Cs2Ag2TiTe4 (C222)

Cs2Ag2TiTe4 was modelled from Cs2Li2TiTe4 (C222; itself a constructed crystal) by replacing Li by Ag.

Our DFT code relaxed the cell in r2SCAN, with our DFT code's soft PAW datasets, plane waves to 500 eV, Gaussian smearing of 0.02 eV. That geometry also served for the hybrid HSE06 (our DFT code). A copy was also relaxed with PBEsol (VASP) and the machine-learned potential MACE-MPA-0.

Computing times, on virtual CPUs of a shared AMD EPYC server
Method | k-points | One run
r2SCAN (our DFT code) | 4×4×4 | 93 s on 1 CPU
PBEsol (VASP) | 4×4×4 | not given
MS2 (GPAW) | 4×4×4 | not given
OFR2 (VASP) | 4×4×4 | not given
DD-RSH-CAM (VASP) | 2×2×2 | not given
HSE06 (our DFT code) | 3×3×3 | 67 s on 2 CPUs
MACE-MPA-0 | n/a | under 1 s on 1 CPU
One run is the wall time to compute the 9-atom cell from scratch, at fixed geometry with those k-points, plus any analysis of its bands, orbitals and charges, which differs between methods. One run of DD-RSH-CAM (VASP) leaves out the run for its permittivity. Semilocal runs correct the energies, forces and stresses of HSE06 (our DFT code) for a coarse k-mesh, and a single run's time leaves them out.

Spin-orbit coupling is left out of the properties listed below, though the crystal holds Te. The HSE06 k-mesh is coarse, which can put its gap about 0.05 eV off.

Property | Method and value
Band gap (eV) | r2SCAN gives 1.26, HSE06 gives 1.65, PBEsol gives 0.91
Formation energy (eV/atom) | r2SCAN gives −0.892, PBEsol gives −0.720, MACE-MPA-0 gives −0.758
Volume per atom (Å³) | r2SCAN gives 36.52, PBEsol gives 34.20, MACE-MPA-0 gives 37.48
Mean static permittivity | r2SCAN gives 9.1
Bulk modulus (GPa) | PBEsol gives 22, MACE-MPA-0 gives 14
Harmonic-mean electron mass (m_e) | r2SCAN gives 0.869, HSE06 gives 0.742, PBEsol gives 0.722
Harmonic-mean hole mass (m_e) | PBEsol gives 0.66
Mean electronic permittivity | r2SCAN gives 5.79
Shear modulus (GPa) | PBEsol gives 12, MACE-MPA-0 gives 8
Debye temperature from elasticity (K) | PBEsol gives 150, MACE-MPA-0 gives 124

In r2SCAN the gap is indirect; the valence edge is mainly Te p; the conduction edge is mainly Ti d. The hybrid DD-RSH-CAM in the program VASP disagrees on the band gap, giving 2.11 eV.

At 0 K, r2SCAN finds no imaginary vibration at the zone centre.

Orthorhombic, C222 (No. 21), with a = 6.578 Å, b = 15.247 Å, c = 6.555 Å
Ag 2a (0, 0, 0), 2c (0, 1/2, 1/2)
Ti 2b (0, 1/2, 0)
Te 8l (0.230, 0.6027, 0.229)
Cs 4k (1/4, 1/4, 0.264)